Relaxed structures: Pnma SrZnO2(001) on Pnma SrY2O4(100)

4 cells of SrZnO2(001) on 2 of SrY2O4(100), with [1-10] along [010]; the film is strained by +2.9% and +1.9% in the plane and −1.6% along its normal. The learned potential PET-MAD placed the film on the substrate, for up to three pairs of terminations. DFT then relaxed up to 6 Å on each side of the interface, with the rest of the substrate held and the rest of the film rigid, and the same atoms of each slab alone.

The interface (128 O, 48 Sr, 32 Y and 32 Zn atoms), relaxed in r2SCAN+rVV10:
240
Lattice="6.8076 0 0 0 11.8885 0 0 0 56" pbc="T T F"
Sr 2.556 1.918 7.153
Sr 5.96 1.918 7.153
O 0.852 3.631 7.391
O 4.256 3.631 7.391
O 0.85 0.224 8.057
O 4.254 0.224 8.057
Y 2.552 4.655 8.612
Y 5.955 4.655 8.612
O 2.553 6.804 8.769
O 5.957 6.804 8.769
Y 2.554 10.604 8.775
Y 5.958 10.604 8.775
O 0.852 9.457 9.392
O 4.256 9.457 9.392
O 2.553 2.528 9.589
O 5.957 2.528 9.589
Y 0.852 7.282 10.052
Y 4.255 7.282 10.052
Y 0.852 1.358 10.247
Y 4.256 1.358 10.247
O 0.851 4.969 10.185
O 4.255 4.969 10.185
O 2.551 11.655 10.662
O 5.955 11.655 10.662
O 2.553 8.057 11.568
O 5.957 8.057 11.568
Sr 2.554 4.231 11.933
Sr 5.958 4.231 11.933
Sr 0.851 10.018 11.942
Sr 4.255 10.018 11.942
O 0.851 2.064 12.33
O 4.255 2.064 12.33
O 0.851 5.712 13.181
O 4.255 5.712 13.181
Y 2.553 1.329 13.671
Y 5.957 1.329 13.671
Y 2.553 7.259 13.677
Y 5.957 7.259 13.677
O 2.553 10.966 13.699
O 5.957 10.966 13.699
O 0.851 8.517 14.301
O 4.255 8.517 14.301
O 2.553 3.371 14.598
O 5.957 3.371 14.598
O 0.851 0.922 15.2
O 4.255 0.922 15.2
Y 0.851 4.63 15.222
Y 4.255 4.63 15.222
Y 0.851 10.559 15.228
Y 4.255 10.559 15.228
O 2.553 6.177 15.718
O 5.957 6.177 15.718
O 2.553 9.801 16.572
O 5.957 9.801 16.572
Sr 0.851 7.727 16.935
Sr 4.255 7.727 16.935
Sr 2.553 1.783 16.98
Sr 5.957 1.783 16.98
O 0.851 3.857 17.343
O 4.255 3.857 17.343
O 0.851 0.233 18.196
O 4.255 0.233 18.196
Y 2.553 4.615 18.686
Y 5.957 4.615 18.686
O 2.553 6.867 18.714
O 5.957 6.867 18.714
Y 2.553 10.574 18.692
Y 5.957 10.574 18.692
O 0.851 9.315 19.316
O 4.255 9.315 19.316
O 2.553 2.573 19.614
O 5.957 2.573 19.614
Y 0.851 1.315 20.237
Y 4.255 1.315 20.237
O 0.851 5.022 20.216
O 4.255 5.022 20.216
Y 0.851 7.273 20.243
Y 4.255 7.273 20.243
O 2.553 11.656 20.734
O 5.957 11.656 20.734
O 5.962 8.047 21.539
O 2.552 8.045 21.557
Sr 0.854 10.154 21.912
Sr 2.54 4.13 21.987
Sr 5.954 4.1 21.994
Sr 4.267 10.178 22.026
O 0.831 2.065 22.404
O 4.269 2.096 22.417
O 4.246 5.684 23.197
O 0.858 5.721 23.259
Y 5.958 7.22 23.569
Y 2.57 7.252 23.601
O 2.619 11.051 23.769
O 5.941 11.062 23.783
Y 2.527 1.427 23.863
Y 5.99 1.42 23.904
O 0.847 8.516 24.19
O 4.29 8.576 24.214
O 2.474 3.555 24.473
O 5.991 3.505 24.653
Y 4.201 4.559 25.242
Y 0.896 10.603 25.15
O 4.232 1.053 25.305
Y 0.845 4.701 25.345
O 0.875 0.902 25.371
Y 4.285 10.726 25.403
O 5.888 6.201 25.645
O 2.649 6.25 25.729
Sr 4.336 7.833 26.448
O 2.516 9.626 26.533
O 6.085 9.786 26.46
Sr 0.836 7.783 26.578
Zn 4.024 1.406 27.23
O 3.698 3.285 27.411
O 0.83 5.055 27.79
O 4.432 11.533 27.808
O 5.881 7.875 28.367
Zn 5.74 9.942 28.386
Zn 2.244 3.97 28.619
Sr 0.355 0.922 28.792
Sr 5.585 3.894 28.943
Sr 2.504 10.215 28.877
Zn 0.354 6.544 29
Sr 3.936 6.902 29.421
O 0.026 10.635 29.836
O 1.701 7.617 29.928
O 5.26 1.754 30.036
O 0.986 3.078 30.027
O 3.436 4.629 30.092
O 2.43 0.284 30.238
O 4.183 9.201 30.311
O 6.024 5.928 30.438
Sr 3.096 2.363 31.296
Sr 6.423 8.465 31.316
Sr 4.747 11.474 31.256
Zn 6.484 2.372 31.44
Sr 1.386 5.337 31.514
Zn 2.862 8.476 31.509
Zn 1.228 11.355 31.456
Zn 4.694 5.231 31.618
O 3.496 6.691 32.321
O 1.651 9.646 32.43
O 0.081 0.712 32.458
O 5.3 3.644 32.505
O 3.607 0.764 33.357
O 1.905 3.736 33.357
O 0.203 6.708 33.357
O 5.309 9.68 33.357
Zn 2.475 2.088 34.337
Zn 0.773 5.06 34.337
Zn 5.878 8.032 34.337
Zn 4.177 11.004 34.337
Sr 5.806 2.044 34.374
Sr 4.104 5.017 34.374
Sr 2.402 7.989 34.374
Sr 0.7 10.961 34.374
O 1.181 1.346 35.598
O 6.287 4.318 35.598
O 4.585 7.29 35.598
O 2.883 10.262 35.598
O 3.734 2.83 35.756
O 2.032 5.802 35.756
O 0.33 8.774 35.756
O 5.436 11.746 35.756
Sr 3.253 0.557 36.978
Zn 6.728 0.603 37.016
Sr 1.551 3.53 36.978
Zn 5.027 3.575 37.016
Zn 3.325 6.548 37.016
Sr 6.657 6.502 36.978
Zn 1.623 9.52 37.016
Sr 4.955 9.474 36.978
O 6.161 2.253 37.998
O 4.46 5.225 37.998
O 2.758 8.197 37.998
O 1.056 11.169 37.998
O 2.665 2.219 38.926
O 0.963 5.191 38.926
O 6.069 8.164 38.926
O 4.367 11.136 38.926
Sr 0.473 0.94 39.944
Zn 3.8 0.9 39.907
Zn 2.098 3.872 39.907
Sr 5.579 3.912 39.944
Zn 0.396 6.844 39.907
Sr 3.877 6.884 39.944
Zn 5.502 9.816 39.907
Sr 2.175 9.856 39.944
O 5.097 1.643 41.161
O 3.396 4.615 41.161
O 1.694 7.587 41.161
O 6.799 10.56 41.161
O 2.546 0.16 41.331
O 0.844 3.132 41.331
O 5.95 6.104 41.331
O 4.248 9.076 41.331
Sr 3.026 2.428 42.549
Sr 1.324 5.4 42.549
Sr 6.43 8.372 42.549
Sr 4.728 11.344 42.549
Zn 6.354 2.385 42.584
Zn 4.652 5.357 42.584
Zn 2.95 8.329 42.584
Zn 1.248 11.302 42.584
O 0.112 0.732 43.566
O 5.217 3.704 43.566
O 3.515 6.676 43.566
O 1.813 9.648 43.566
O 3.635 0.797 44.477
O 1.933 3.77 44.477
O 0.231 6.742 44.477
O 5.337 9.714 44.477
Zn 2.44 2.087 45.413
Zn 0.738 5.059 45.413
Zn 5.844 8.031 45.413
Zn 4.142 11.003 45.413
Sr 5.737 2.019 45.569
Sr 4.035 4.991 45.569
Sr 2.333 7.963 45.569
Sr 0.631 10.935 45.569
O 1.136 1.322 46.615
O 6.242 4.294 46.615
O 4.54 7.266 46.615
O 2.838 10.238 46.615
O 3.6 2.759 46.977
O 1.898 5.731 46.977
O 0.196 8.703 46.977
O 5.302 11.675 46.977
Sr 3.063 0.465 47.945
Sr 1.361 3.438 47.945
Sr 6.466 6.41 47.945
Sr 4.765 9.382 47.945
Zn 6.632 0.561 48.247
Zn 4.93 3.533 48.247
Zn 3.228 6.505 48.247
Zn 1.526 9.477 48.247
O 6.192 2.283 48.855
O 4.49 5.255 48.855
O 2.788 8.227 48.855
O 1.086 11.199 48.855

The strained slab of Pnma SrZnO2(001) alone (64 O, 32 Sr and 32 Zn atoms), relaxed in r2SCAN+rVV10:
128
Lattice="6.8076 0 0 0 11.8885 0 0 0 34.56" pbc="T T F"
O 2.596 2.148 6.883
O 0.895 5.12 6.882
O 6 8.092 6.882
O 4.298 11.064 6.882
Zn 3.871 0.904 7.488
Zn 2.169 3.876 7.488
Zn 0.467 6.848 7.488
Zn 5.573 9.82 7.488
Sr 0.637 1.005 7.798
Sr 5.743 3.978 7.799
Sr 4.041 6.95 7.798
Sr 2.339 9.922 7.798
O 5.209 1.688 8.751
O 3.507 4.66 8.751
O 1.805 7.632 8.751
O 0.103 10.604 8.751
O 2.568 0.149 9.127
O 0.866 3.121 9.128
O 5.972 6.093 9.127
O 4.27 9.065 9.127
Sr 3.074 2.423 10.184
Sr 1.372 5.395 10.185
Sr 6.477 8.368 10.184
Sr 4.775 11.34 10.185
Zn 6.372 2.36 10.332
Zn 4.67 5.333 10.332
Zn 2.968 8.304 10.332
Zn 1.266 11.277 10.332
O 0.052 0.666 11.257
O 5.157 3.638 11.257
O 3.456 6.611 11.257
O 1.754 9.582 11.257
O 3.581 0.739 12.174
O 1.88 3.711 12.174
O 0.178 6.683 12.174
O 5.283 9.655 12.174
Sr 5.78 2.019 13.191
Zn 2.449 2.063 13.154
Zn 0.747 5.035 13.154
Sr 4.078 4.992 13.191
Sr 2.377 7.964 13.191
Zn 5.853 8.007 13.154
Sr 0.675 10.936 13.191
Zn 4.151 10.979 13.154
O 1.156 1.321 14.415
O 6.262 4.293 14.415
O 4.56 7.265 14.415
O 2.858 10.237 14.415
O 3.709 2.805 14.573
O 2.007 5.777 14.573
O 0.305 8.749 14.573
O 5.411 11.721 14.573
Sr 3.227 0.533 15.796
Zn 6.703 0.578 15.833
Sr 1.526 3.505 15.796
Zn 5.001 3.551 15.833
Zn 3.299 6.523 15.833
Sr 6.631 6.477 15.796
Sr 4.929 9.449 15.796
Zn 1.597 9.495 15.833
O 6.136 2.228 16.815
O 4.434 5.2 16.815
O 2.732 8.172 16.815
O 1.03 11.144 16.815
O 2.64 2.195 17.743
O 0.938 5.167 17.743
O 6.044 8.139 17.743
O 4.342 11.111 17.743
Zn 3.775 0.875 18.724
Zn 2.073 3.847 18.724
Zn 0.371 6.819 18.724
Zn 5.476 9.791 18.724
Sr 0.448 0.915 18.761
Sr 5.554 3.887 18.761
Sr 3.852 6.859 18.761
Sr 2.15 9.831 18.761
O 5.072 1.618 19.979
O 3.37 4.59 19.979
O 1.668 7.562 19.979
O 6.774 10.535 19.979
O 2.521 0.135 20.148
O 0.819 3.107 20.148
O 5.924 6.079 20.148
O 4.222 9.051 20.148
Sr 3.001 2.403 21.366
Zn 6.328 2.36 21.402
Zn 4.627 5.332 21.402
Sr 1.299 5.375 21.366
Zn 2.925 8.304 21.402
Sr 6.405 8.347 21.366
Zn 1.223 11.277 21.402
Sr 4.703 11.319 21.366
O 0.086 0.707 22.384
O 5.192 3.679 22.384
O 3.49 6.651 22.384
O 1.788 9.623 22.384
O 3.61 0.773 23.295
O 1.908 3.745 23.295
O 0.206 6.717 23.295
O 5.312 9.689 23.295
Zn 2.415 2.062 24.23
Zn 0.713 5.034 24.23
Zn 5.819 8.006 24.23
Zn 4.117 10.978 24.23
Sr 5.712 1.994 24.386
Sr 4.01 4.966 24.386
Sr 2.308 7.938 24.386
Sr 0.606 10.91 24.386
O 1.111 1.297 25.432
O 6.217 4.269 25.432
O 4.515 7.241 25.432
O 2.813 10.213 25.432
O 3.575 2.734 25.794
O 1.873 5.706 25.794
O 0.171 8.678 25.794
O 5.277 11.65 25.794
Sr 3.037 0.44 26.762
Sr 1.336 3.413 26.762
Sr 6.441 6.385 26.762
Sr 4.739 9.357 26.762
Zn 6.606 0.536 27.065
Zn 4.904 3.508 27.065
Zn 3.202 6.481 27.065
Zn 1.501 9.453 27.065
O 6.167 2.258 27.673
O 4.465 5.23 27.673
O 2.763 8.202 27.673
O 1.061 11.175 27.673
